Relaxed surfaces of Mg2SiO4 (Pbam)

Miller indices refer to the conventional cell with roughly a = 5.0 Å, b = 8.8 Å, c = 2.8 Å. A slab's termination, or an adsorbate's site, needn't be the most stable one. Unless it was free, the lattice is the bulk crystal's, which may come from another functional.

A (011) slab (16 Mg, 32 O and 8 Si atoms), relaxed in r2SCAN:
56
Lattice="4.99 0 0 0 9.2191 0 0 0 24.6632" pbc="T T F"
O 2.49 5.109 6.75
Mg 1.968 6.909 6.993
O 2.048 2.39 7.17
Si 2.623 3.824 7.67
O 3.384 7.996 7.685
O 0.806 9.151 7.682
Mg 2.603 0.619 7.902
Mg 0.375 1.977 8.249
O 4.134 3.56 8.268
O 0.692 6.778 8.441
Si 4.737 8.238 8.644
O 1.746 4.183 9.12
O 4.125 0.597 9.303
Mg 4.91 5.138 9.317
O 1.709 1.88 9.863
Mg 2.176 6.774 9.854
O 4.009 7.406 10.125
Si 2.455 3.315 10.5
O 1.246 8.425 10.62
O 3.447 4.71 10.723
Mg 2.79 0.424 10.844
Mg 0.276 1.19 11.077
O 0.886 6.013 11.169
O 3.589 2.349 11.46
Si 0.084 7.534 11.555
O 1.474 3.476 11.894
O 4.216 8.949 12.091
Mg 4.805 4.553 12.192
Mg 2.31 5.43 12.471
O 1.721 1.034 12.572
O 3.969 6.507 12.769
Si 2.579 2.448 13.108
O 1.094 7.634 13.203
O 3.381 3.97 13.494
Mg 2.771 8.793 13.586
Mg 0.295 0.34 13.819
O 0.952 5.273 13.941
O 3.741 1.558 14.043
Si 4.95 6.668 14.163
O 1.514 2.577 14.538
Mg 4.671 3.209 14.809
O 4.204 8.102 14.8
Mg 2.415 4.845 15.347
O 1.63 0.167 15.36
O 4.241 5.8 15.544
Si 2.242 1.745 16.019
O 3.187 3.205 16.222
O 1.639 6.423 16.395
Mg 2.87 8.006 16.414
Mg 0.108 0.145 16.762
O 3.301 0.832 16.981
O 0.889 1.987 16.979
Si 0.128 6.159 16.994
O 4.543 7.592 17.493
Mg 4.463 3.073 17.67
O 4.985 4.873 17.913

A (111) slab (20 Mg, 40 O and 10 Si atoms), relaxed in r2SCAN:
70
Lattice="5.7253 0 0 1.3762 9.1158 0 0 0 25.2826" pbc="T T F"
O 5.976 2.116 7.107
O 2.732 3.194 7.054
Mg 1.1 6.587 7.497
Mg 4.072 1.902 7.603
O 6.081 8.367 7.591
O 4.881 6.253 7.661
O 2.474 0.261 7.885
Si 1.311 3.085 7.851
Mg 3.444 4.869 8.063
Si 4.527 7.87 8.121
Mg 0.5 0.332 8.274
O 1.317 4.745 8.304
O 2.744 7.144 8.425
O 4.658 3.573 8.937
O 1.462 2.434 9.38
O 4.607 1.206 9.505
Mg 5.503 5.41 9.61
O 4.647 7.765 9.823
Mg 2.614 0.905 9.924
O 3.561 5.517 10.182
Si 4.969 2.672 10.326
Si 2.927 7.126 10.262
O 2.377 8.783 10.304
Mg 2.05 4.166 10.553
O 1.299 6.485 10.746
Mg 6.169 8.706 10.815
O 5.82 4.002 11.057
O 3.465 2.883 11.176
O 3.152 0.49 11.835
O 5.423 1.687 11.85
Mg 4.183 4.994 12.105
O 3.232 7.105 12.103
Mg 1.182 0.356 12.322
Si 3.771 1.932 12.641
O 2.208 4.865 12.584
Si 1.597 6.489 12.641
O 6.711 8.114 12.699
Mg 0.636 3.507 12.96
O 5.687 5.874 13.18
Mg 4.736 7.984 13.178
O 2.12 2.176 13.433
O 4.391 3.373 13.448
O 4.077 0.98 14.106
O 3.099 8.976 14.226
Mg 2.75 4.273 14.468
O 1.894 6.494 14.536
Mg 6.869 8.813 14.729
Si 2.574 1.191 14.957
O 0.816 4.196 14.979
Si 5.992 5.853 15.021
O 5.358 7.462 15.101
Mg 4.929 2.958 15.358
O 4.272 5.214 15.459
Mg 3.415 7.569 15.673
O 2.936 2.658 15.778
O 0.355 1.429 15.903
O 2.885 0.29 16.345
O 6.175 5.835 16.858
Mg 1.318 3.531 17.008
O 1.877 8.234 16.979
Si 4.392 5.109 17.162
Mg 5.475 8.11 17.22
Si 0.506 0.778 17.432
O 5.069 3.602 17.397
O 4.038 6.726 17.621
Mg 3.471 1.961 17.68
O 2.837 4.612 17.692
Mg 2.094 6.392 17.786
O 4.81 0.669 18.229
O 1.566 1.747 18.176

A (101) slab (20 Mg, 40 O and 10 Si atoms), relaxed in r2SCAN:
70
Lattice="5.7253 0 0 0 8.7814 0 0 0 26.6762" pbc="T T F"
O 0.098 2.946 7.437
O 2.458 3.941 7.48
Mg 3.214 5.672 7.793
Mg 3.91 2.695 7.903
Si 0.879 4.284 8.018
O 1.252 5.986 7.967
O 4.734 0.315 8.58
O 2.482 1.402 8.601
O 4.86 4.96 8.577
Mg 5.59 7.208 8.848
Mg 0.514 1.52 8.929
O 3.486 7.148 9.147
Si 3.191 0.052 9.25
O 1.061 4 9.714
O 1.385 8.265 9.807
O 4.492 2.849 9.901
Mg 1.942 6.14 10.147
Si 5.08 4.452 10.281
Mg 2.55 2.83 10.395
O 5.721 6.061 10.646
O 3.358 0.381 10.916
O 3.459 4.929 10.968
O 1.035 1.596 11.087
Mg 4.198 7.154 11.408
Si 1.572 8.766 11.515
Mg 4.787 1.704 11.571
O 2.226 7.177 11.89
O 5.404 3.97 12.046
O 5.686 8.324 12.201
O 3.149 2.823 12.342
Mg 0.628 6.025 12.622
Si 3.757 4.418 12.735
Mg 1.188 2.788 12.839
O 4.381 6.012 13.124
O 1.887 0.472 13.263
O 2.105 4.863 13.413
O 5.336 1.622 13.553
Mg 2.804 7.178 13.837
Si 0.235 0.028 13.941
Mg 3.364 1.634 14.054
O 0.842 7.214 14.334
O 4.032 3.934 14.476
O 4.313 8.361 14.631
O 1.766 2.787 14.786
Mg 4.93 6.095 15.105
Si 2.42 4.375 15.162
Mg 5.519 2.763 15.268
O 2.957 5.987 15.59
O 0.533 0.539 15.708
O 0.634 4.771 15.761
O 3.996 1.67 16.03
Mg 1.442 7.221 16.281
Si 4.637 0.061 16.395
Mg 2.05 1.749 16.529
O 5.225 7.24 16.775
O 2.607 3.874 16.869
O 2.931 8.391 16.962
Si 0.801 4.443 17.426
O 0.506 2.758 17.529
Mg 3.478 5.911 17.747
Mg 4.127 2.817 17.828
O 4.857 0.569 18.099
O 4.984 4.706 18.097
O 1.51 5.793 18.076
O 2.74 1.596 18.709
Si 3.113 8.674 18.658
Mg 0.082 7.086 18.774
Mg 0.777 1.282 18.883
O 3.894 7.336 19.239
O 1.534 8.332 19.197

A (021) slab (20 Mg, 40 O and 10 Si atoms), relaxed in r2SCAN with the first 26 atoms held:
70
Lattice="4.99 0 0 0 10.4225 0 0 0 25.6671" pbc="T T F"
Mg 0.319 0.068 10.78
Mg 2.176 5.28 10.78
O 3.188 3.541 11.334
O 4.297 8.752 11.334
O 3.616 1.058 11.412
O 3.869 6.269 11.412
O 1.374 1.805 11.89
O 1.121 7.016 11.89
O 0.693 4.534 11.969
O 1.802 9.745 11.969
Mg 4.671 2.795 12.523
Mg 2.814 8.006 12.523
Si 2.495 0.675 12.834
Si 0 5.887 12.834
Mg 2.176 3.768 13.145
Mg 0.319 8.979 13.145
O 3.188 2.029 13.699
O 4.297 7.24 13.699
O 3.869 4.757 13.777
O 3.616 9.968 13.777
O 1.374 0.293 14.255
O 0.693 3.022 14.333
O 1.121 5.504 14.255
O 1.802 8.233 14.333
Mg 4.671 1.283 14.888
Mg 2.814 6.494 14.888
O 2.071 2.788 7.103
O 0.424 8 7.103
O 0.892 0.299 7.247
O 1.603 5.51 7.247
Mg 2.723 1.008 7.714
Mg 4.762 6.22 7.714
Si 2.277 4.187 7.889
Si 0.218 9.398 7.889
Mg 0.541 2.067 8.264
O 3.776 4.683 8.295
Mg 1.954 7.278 8.264
O 3.709 9.894 8.295
O 3.919 2.257 9.271
O 3.566 7.468 9.271
O 1.535 3.747 9.36
O 0.96 8.959 9.36
O 1.742 1.078 9.573
O 0.753 6.289 9.573
Mg 4.71 4.252 10.012
Mg 2.775 9.463 10.012
Si 2.691 2.14 10.467
Si 4.794 7.351 10.467
Si 0.196 4.422 15.201
Si 2.299 9.634 15.201
Mg 2.215 2.31 15.655
Mg 0.28 7.521 15.655
O 3.248 0.273 16.094
O 4.237 5.484 16.094
O 4.03 2.815 16.308
O 3.455 8.026 16.308
O 1.424 4.305 16.396
O 1.071 9.516 16.396
O 1.281 1.879 17.372
Mg 3.036 4.495 17.403
O 1.214 7.091 17.372
Mg 4.449 9.706 17.403
Si 4.772 2.375 17.778
Si 2.713 7.586 17.778
Mg 2.267 0.343 17.953
Mg 0.228 5.554 17.953
O 4.098 1.052 18.421
O 3.387 6.263 18.421
O 4.566 3.774 18.564
O 2.919 8.985 18.564

A (101) slab (40 Mg, 80 O and 20 Si atoms), relaxed in r2SCAN:
140
Lattice="8.7814 0 0 0 11.4506 0 0 0 26.6762" pbc="T T F"
O 5.29 5.156 6.995
O 1.261 1.975 7.36
O 8.728 5.631 7.36
O 1.605 7.775 7.484
O 0.482 10.836 7.504
Mg 7.064 4.645 7.557
Mg 7.456 10.179 7.621
O 7.267 0.82 7.815
O 7.661 8.152 7.752
Si 0.147 0.953 7.938
Mg 1.128 3.936 7.888
Si 0.196 7.139 7.922
Mg 2.016 9.65 7.916
O 4.204 2.889 8.118
Si 4.473 4.506 8.228
O 2.97 5.215 8.458
O 4.008 9.024 8.474
O 8.096 3.279 8.596
O 2.978 11.239 8.621
Mg 2.793 1.76 8.846
Mg 6.043 2.219 8.773
Mg 3.16 7.218 8.814
Mg 5.891 8.134 8.841
O 6.069 10.118 9.111
Si 4.372 10.551 9.241
O 5.84 4.354 9.278
O 0.321 1.025 9.623
O 0.299 6.893 9.601
O 4.952 0.74 9.79
O 1.5 3.344 9.832
O 4.946 6.749 9.801
O 1.368 9.17 9.843
Mg 7.094 0.173 10.169
Si 8.619 2.89 10.232
Mg 6.983 5.869 10.21
Mg 1.956 5.223 10.364
Mg 1.577 11.106 10.371
Si 0.003 8.448 10.523
O 7.076 2.152 10.592
O 7.159 7.914 10.573
O 3.993 10.255 10.875
O 8.198 4.45 10.977
O 2.784 6.93 10.997
O 8.189 10.087 11.036
O 2.791 1.148 11.057
O 3.855 4.634 11.101
Mg 5.755 3.712 11.276
Si 4.379 6.263 11.403
Mg 6.011 9.41 11.446
Si 4.382 0.599 11.541
Mg 2.711 8.849 11.538
Mg 2.679 3.094 11.616
O 5.957 5.683 11.883
O 5.965 11.381 11.897
O 0.36 2.491 12.006
O 0.463 8.143 12.103
O 4.807 2.194 12.195
O 4.858 7.932 12.214
O 1.507 4.74 12.331
O 1.529 10.487 12.308
Mg 7.096 1.596 12.603
Si 8.688 4.161 12.694
Mg 7.063 7.238 12.663
Mg 1.681 6.666 12.821
Si 8.722 9.914 12.798
Mg 1.518 1.019 12.858
O 7.101 3.539 13.1
O 7.166 9.191 13.157
O 3.864 0.28 13.25
O 3.844 6.046 13.293
O 8.234 0.037 13.383
O 8.255 5.802 13.426
O 2.775 8.343 13.52
O 2.71 2.544 13.576
Mg 5.908 5.064 13.819
Si 4.331 7.619 13.878
Mg 6.072 10.867 13.856
Si 4.297 1.921 13.983
Mg 2.673 10.295 14.013
Mg 2.705 4.487 14.073
O 5.897 1.342 14.345
O 5.919 7.046 14.368
O 0.416 3.889 14.482
O 0.468 9.602 14.462
O 4.854 9.391 14.573
O 4.751 3.591 14.67
O 1.567 0.4 14.793
O 1.575 6.152 14.779
Mg 7.07 2.989 15.061
Si 8.773 5.483 15.135
Mg 7.102 8.684 15.138
Mg 1.621 8.123 15.23
Si 8.77 11.27 15.274
Mg 1.364 2.371 15.4
O 8.245 1.449 15.575
O 7.182 4.934 15.619
O 3.799 7.446 15.641
O 3.807 1.633 15.699
O 7.175 10.603 15.68
O 8.384 7.278 15.801
O 2.685 3.93 16.084
O 2.768 9.619 16.103
Si 4.394 9.085 16.153
Mg 6.347 0.859 16.312
Mg 5.968 6.428 16.305
Si 4.229 3.193 16.444
Mg 2.592 0.214 16.466
Mg 2.703 5.909 16.507
O 5.89 2.739 16.844
O 5.758 8.363 16.833
O 0.561 5.343 16.886
O 0.556 10.784 16.875
O 4.712 5.058 17.053
O 4.689 10.64 17.076
O 1.449 1.729 17.398
Si 8.762 6.983 17.435
O 1.679 7.415 17.565
Mg 7.184 4.323 17.83
Mg 1.501 9.399 17.835
Mg 1.653 3.864 17.903
Mg 7.551 10.315 17.862
O 3.706 2.804 18.08
O 7.369 6.294 18.055
O 7.36 0.867 18.218
O 8.399 8.509 18.202
Si 0.082 1.577 18.448
O 8.595 3.194 18.558
Si 4.538 5.13 18.738
Mg 5.519 2.147 18.788
Mg 6.406 7.884 18.76
Si 4.586 10.394 18.754
O 2.876 5.263 18.861
O 3.27 9.381 18.924
Mg 2.674 1.437 19.119
Mg 3.065 7.354 19.055
O 4.873 6.697 19.173
O 5.996 9.758 19.192
O 4.337 0.452 19.316
O 5.652 4.108 19.317
O 0.899 0.927 19.681
